Relaxed point defects in Ba2In2O5 (Ima2)

Each is one defect in a periodic cell, named by the atoms that it adds and removes. Nearby atoms may have rearranged, and its site needn't be the most stable one. Unless it was free, the lattice is the bulk crystal's, which may come from another functional.

Ti in place of one Ba atom (Ba19In20O50Ti, charge +1, atomic moments summing to 0.6 μB), loosely relaxed in r2SCAN:
90
Lattice="-8.3544 3.0677 8.9738 8.3544 3.0677 8.9738 -8.3544 9.203 -2.9913" pbc="T T T"
O -6.089 8.989 -1.005
O -2.261 3.377 -0.119
In -8.372 9.213 -0.09
Ba -6.541 5.981 0.073
O -8.156 7.724 1.44
O -0.167 1.611 1.532
O -8.327 10.712 1.452
O -4.298 8.297 1.915
O -6.071 5.782 2.822
O -2.28 5.817 2.849
Ba -1.957 9.262 2.845
Ba -1.822 3.149 2.979
In -0.019 6.133 2.977
In -8.331 6.158 2.983
In -4.185 6.515 3.044
Ba -10.111 9.224 2.993
Ba -6.473 9.285 3.046
O 0.086 4.634 4.517
O -8.135 7.673 4.474
O -0.139 7.714 4.471
O -8.322 10.812 4.476
O -4.138 7.049 5.065
O -13.161 11.313 5.379
O -6.067 3.459 5.649
O -2.331 9.697 5.625
O 2.388 2.736 5.696
O -10.427 9.217 5.782
O -6.007 9.591 5.836
In 0.161 3.059 5.955
Ba -1.906 5.874 6.008
Ba -6.472 6.06 6.017
Ba -10.135 6.329 5.961
Ba 1.791 6.256 6.015
In -0.344 9.091 6.006
In -8.224 9.247 5.967
Ba -10.202 12.224 5.961
O -2.386 3.239 6.125
In 4.245 3.476 6.146
In -4.137 8.84 6.109
In -12.47 9.276 6.07
Ba -6.484 12.247 6.062
Ti -14.958 11.126 6.217
In -4.336 2.647 6.311
O -8.567 4.695 7.38
O 0.077 10.737 7.355
O 0.182 4.582 7.469
O -8.182 7.73 7.48
O -0.331 7.654 7.504
O -8.383 10.742 7.499
O -4.076 8.367 8.12
O -12.461 9.715 8.125
O 4.173 3.942 8.171
O -2.316 5.68 8.816
O -6.075 6.015 8.827
O 2.241 6.433 8.828
In -12.552 11.675 8.813
O -10.695 12.532 8.785
Ba 6.571 3.154 8.937
In -8.253 6.101 8.931
O -2.271 11.986 8.865
In -0.085 6.101 8.971
Ba -10.09 9.086 8.959
Ba -6.466 9.257 9.002
O -6.059 11.974 8.956
In -8.34 12.268 8.97
In 4.173 5.811 9.113
In -4.144 6.509 9.122
Ba -1.878 9.331 9.132
In -4.163 12.705 9.196
O 0.09 4.62 10.508
O -8.187 7.638 10.494
O -0.188 7.649 10.471
O -8.483 10.767 10.489
O -8.27 13.75 10.588
O -4.121 7.064 11.146
O 4.173 5.309 11.155
O -4.183 13.103 11.257
Ba -6.495 6.042 11.845
O -6.092 9.52 11.902
O -2.271 9.62 11.852
Ba -6.551 12.17 11.946
Ba -1.837 6.032 12.014
Ba 1.818 6.212 11.965
In -4.16 8.884 12.181
O -0.151 7.712 13.431
O -7.787 14.106 13.737
O -4.159 8.414 14.21
O -2.219 5.78 14.875
In 0.088 6.218 14.961
O -6.368 12.357 15.213

Ti in place of one Ba atom (Ba19In20O50Ti, charge +2), loosely relaxed in HSE06:
90
Lattice="-8.3544 3.0677 8.9738 8.3544 3.0677 8.9738 -8.3544 9.203 -2.9913" pbc="T T T"
O -2.298 3.37 -0.279
In -8.252 9.197 -0.076
Ba -6.541 6.035 0.062
O -6.099 9.547 0.146
O -0.198 1.604 1.497
O -8.264 7.676 1.479
O -4.153 8.328 2.197
O -2.258 5.817 2.798
O -6.087 5.809 2.931
Ba -10.168 9.119 2.907
Ba -1.799 3.175 3.038
Ba -1.872 9.191 2.999
Ba -6.528 9.284 2.955
In -4.163 6.481 3.133
O -0.158 1.529 4.472
O 0.136 4.66 4.489
O -8.351 7.685 4.464
O -0.093 7.761 4.454
O -8.465 10.777 4.484
O -4.108 6.95 5.156
O -13.083 11.675 5.213
O -10.799 9.124 5.73
Ba -6.552 6.251 5.837
O -6.05 9.454 5.837
O -2.239 9.537 5.812
O 2.319 2.735 5.854
Ba -10.294 6.432 5.9
In -8.373 9.249 5.938
In 0.059 3.066 5.968
O -2.246 3.425 5.965
Ba -1.764 6.085 6
Ba 1.861 6.183 5.998
In 0.15 9.21 6.011
Ba -6.516 12.145 6
O -5.96 3.62 6.083
In -4.129 8.797 6.104
Ba -1.732 12.144 6.073
In -4.082 2.7 6.184
In 4.189 3.443 6.216
In -12.699 9.784 6.159
O -8.239 7.654 7.444
O -8.15 4.516 7.49
O 0.19 4.55 7.493
O -0.093 7.659 7.482
O 0.058 10.622 7.539
O -8.486 10.698 7.485
Ti -6.47 3.489 7.855
O -4.255 8.175 8.101
O -12.566 10.06 8.195
O 4.216 3.856 8.25
O -5.851 5.153 8.604
O -2.247 5.74 8.847
O -2.339 11.931 8.814
O -10.661 12.59 8.833
In -8.475 6.124 8.944
In 0.03 6.11 8.939
O 2.312 6.446 8.887
Ba -6.515 9.32 8.945
Ba -1.86 9.265 8.943
O -6.069 11.975 8.864
Ba -1.827 3.127 8.98
In -4.179 6.332 9.034
Ba -10.201 9.144 8.979
In -8.358 12.275 8.968
In -12.564 11.902 9.14
In -4.186 12.706 9.114
In 4.195 5.721 9.161
O -8.154 7.631 10.409
O 0.111 4.606 10.489
O -0.142 7.605 10.486
O -8.48 10.765 10.465
O -8.196 13.793 10.552
O -4.254 6.889 11.039
O 4.186 5.383 11.215
O -4.215 13.211 11.166
O -6.058 9.516 11.786
O -2.35 9.502 11.781
Ba -1.879 6.015 11.863
Ba 1.791 6.243 11.936
In -8.313 9.196 11.923
In -0.087 9.207 11.912
Ba -6.544 5.992 11.984
Ba -6.494 12.141 11.959
In -4.209 8.718 12.061
O -0.218 7.746 13.486
O -7.656 14.262 13.629
O -4.142 8.278 14.105
O -6.055 11.844 14.776
In -0.233 6.173 14.854
O -2.29 5.716 14.968

Ti in place of one Ba atom (Ba19In20O50Ti), loosely relaxed in HSE06:
90
Lattice="-8.3544 3.0677 8.9738 8.3544 3.0677 8.9738 -8.3544 9.203 -2.9913" pbc="T T T"
O -6.091 8.945 -0.983
O -2.277 3.395 -0.136
In -8.391 9.22 -0.095
Ba -6.548 5.982 0.056
O -8.167 7.727 1.442
O -8.334 10.718 1.445
O -0.176 1.64 1.532
O -4.284 8.292 1.922
O -6.057 5.78 2.805
O -2.294 5.809 2.849
Ba -1.947 9.26 2.824
Ba -1.814 3.165 2.963
In -0.032 6.14 2.975
In -8.334 6.161 2.976
Ba -10.135 9.24 3.044
Ba -6.481 9.278 3.019
In -4.185 6.525 3.058
O 0.087 4.631 4.515
O -8.12 7.666 4.464
O -0.153 7.714 4.47
O -8.276 10.827 4.453
O -4.139 7.03 5.086
O -13.218 11.262 5.371
O -6.065 3.476 5.632
O -2.355 9.697 5.608
O 2.422 2.707 5.669
O -5.982 9.59 5.81
In 0.215 3.066 5.946
O -10.321 9.296 5.861
Ba -1.907 5.837 6.02
Ba -6.48 6.064 6.014
Ba 1.817 6.295 6.011
Ba -10.138 6.357 5.958
In -12.449 9.034 5.996
In -0.371 9.1 6.019
In -8.199 9.254 5.966
Ba -10.2 12.173 5.964
In -4.133 8.826 6.116
Ba -6.491 12.247 6.063
O -2.439 3.248 6.18
In 4.255 3.457 6.165
Ti -14.951 11.089 6.215
O 1.85 9.299 6.273
In -4.377 2.629 6.356
O -8.579 4.727 7.355
O 0.01 10.774 7.363
O 0.201 4.596 7.455
O -0.371 7.647 7.512
O -8.152 7.727 7.481
O -8.311 10.763 7.512
O -4.073 8.387 8.134
O -12.476 9.687 8.088
O 4.177 3.928 8.187
O -2.333 5.666 8.831
O -6.058 6.047 8.841
O 2.248 6.441 8.813
In -12.554 11.617 8.803
O -10.715 12.519 8.773
Ba 6.604 3.157 8.918
In -8.244 6.112 8.926
Ba -10.086 9.092 8.901
O -6.03 11.973 8.942
O -2.289 12.007 8.87
In -0.101 6.098 8.967
Ba -6.474 9.266 9.015
In -8.307 12.275 8.976
In 4.173 5.809 9.095
In -4.133 6.54 9.143
Ba -1.874 9.367 9.144
In -4.162 12.742 9.202
O 0.099 4.632 10.511
O -8.196 7.648 10.493
O -0.194 7.652 10.468
O -8.483 10.773 10.49
O -8.256 13.744 10.588
O 4.169 5.338 11.146
O -4.117 7.078 11.168
O -4.199 13.124 11.248
Ba -6.502 6.055 11.833
O -6.092 9.508 11.899
O -2.28 9.638 11.852
Ba -1.833 6.013 12.016
Ba 1.811 6.238 11.955
Ba -6.532 12.144 11.981
In -4.158 8.9 12.219
O -0.165 7.706 13.422
O -7.784 14.146 13.733
O -4.147 8.365 14.217
O -2.217 5.756 14.881
In 0.105 6.221 14.962

Ti in place of one Ba atom (Ba19In20O50Ti, charge +1, atomic moments summing to 0.6 μB), loosely relaxed in HSE06:
90
Lattice="-8.3544 3.0677 8.9738 8.3544 3.0677 8.9738 -8.3544 9.203 -2.9913" pbc="T T T"
O -2.288 3.374 -0.27
In -8.257 9.191 -0.076
Ba -6.538 6.042 0.054
O -6.097 9.54 0.149
O -0.19 1.598 1.502
O -8.257 7.674 1.482
O -8.505 10.719 1.48
O -4.156 8.305 2.193
O -2.243 5.812 2.804
O -6.1 5.81 2.933
Ba -10.169 9.125 2.913
Ba -1.793 3.167 3.031
Ba -1.876 9.175 2.989
Ba -6.528 9.275 2.96
In -4.161 6.454 3.133
O 0.157 4.658 4.483
O -8.351 7.682 4.464
O -0.091 7.756 4.451
O -8.455 10.775 4.487
O -4.107 6.956 5.152
O -13.096 11.702 5.211
O -10.791 9.132 5.737
Ba -6.553 6.257 5.833
O -6.051 9.462 5.838
O -2.228 9.537 5.804
O 2.314 2.725 5.853
Ba -10.285 6.424 5.911
In -8.376 9.25 5.938
In 0.058 3.063 5.965
O -2.201 3.407 5.967
Ba -1.76 6.082 5.987
Ba 1.866 6.189 5.993
In 0.147 9.22 6.001
Ba -6.513 12.149 5.996
O -6.013 3.616 6.081
In -4.127 8.807 6.103
In -12.701 9.8 6.14
Ba -1.734 12.15 6.076
In -4.085 2.744 6.151
In 4.184 3.442 6.202
O -8.235 7.664 7.443
O -8.195 4.514 7.489
O 0.2 4.558 7.49
O -0.095 7.663 7.474
O 0.068 10.622 7.538
O -8.489 10.705 7.483
Ti -6.492 3.482 7.855
O -4.249 8.172 8.1
O 4.217 3.866 8.235
O -12.561 10.062 8.182
O -5.919 5.197 8.604
O -2.254 5.744 8.838
O -2.319 11.932 8.818
O -10.659 12.596 8.831
In -8.441 6.12 8.945
In 0.032 6.115 8.932
O 2.314 6.451 8.888
Ba -6.511 9.326 8.937
Ba -1.855 9.26 8.943
O -6.074 11.984 8.854
Ba -1.816 3.132 8.971
In -4.199 6.315 9.025
Ba -10.198 9.139 8.974
In -8.357 12.277 8.963
In -12.56 11.901 9.137
In -4.178 12.696 9.125
In 4.201 5.731 9.158
O -8.143 7.63 10.409
O 0.11 4.612 10.483
O -0.141 7.606 10.477
O -8.482 10.765 10.459
O -8.2 13.792 10.544
O -4.258 6.888 11.034
O 4.194 5.371 11.209
O -4.21 13.21 11.174
O -6.054 9.529 11.774
O -2.343 9.501 11.771
Ba -1.881 6.018 11.854
Ba 1.796 6.235 11.924
In -8.302 9.197 11.92
In -0.087 9.205 11.909
Ba -6.542 5.983 11.986
In -4.207 8.727 12.048
Ba -6.493 12.149 11.958
O -0.229 7.739 13.475
O -7.67 14.251 13.638
O -4.141 8.279 14.094
In -0.243 6.169 14.847
O -6.056 11.848 14.774
O -2.3 5.706 14.942
